Relaxed surfaces of ThCo3 (R-3m)

Miller indices refer to the conventional cell with roughly a = 5.0 Å, c = 25.0 Å. A slab's termination, or an adsorbate's site, needn't be the most stable one. Unless it was free, the lattice is the bulk crystal's, which may come from another functional.

A (0001) slab (18 Co and 6 Th atoms, net moment 21.3 μB), relaxed in r2SCAN with the first 9 atoms held:
24
Lattice="4.8053 0 0 2.4026 4.3557 0 0 0 32.2374" pbc="T T F"
Co 4.805 1.369 14.219
Co 3.611 3.532 14.22
Co 5.999 3.532 14.22
Th 2.403 1.353 15.728
Co 4.805 2.788 16.509
Th 2.403 4.223 17.291
Co 1.194 2.044 18.798
Co 3.611 2.044 18.798
Co 4.805 4.207 18.799
Co 2.403 4.115 8.267
Th 2.403 1.336 8.417
Co 4.805 1.476 10.134
Co 3.636 3.625 10.116
Co 5.974 3.625 10.116
Th 2.403 1.565 12.1
Co 4.805 3.178 12.185
Co 2.403 4.245 12.223
Co 2.403 1.281 20.74
Co 4.805 2.685 20.797
Th 2.403 4.158 20.93
Co 1.203 1.958 22.933
Co 3.602 1.958 22.933
Co 4.805 4.135 22.913
Th 2.403 4.131 24.421
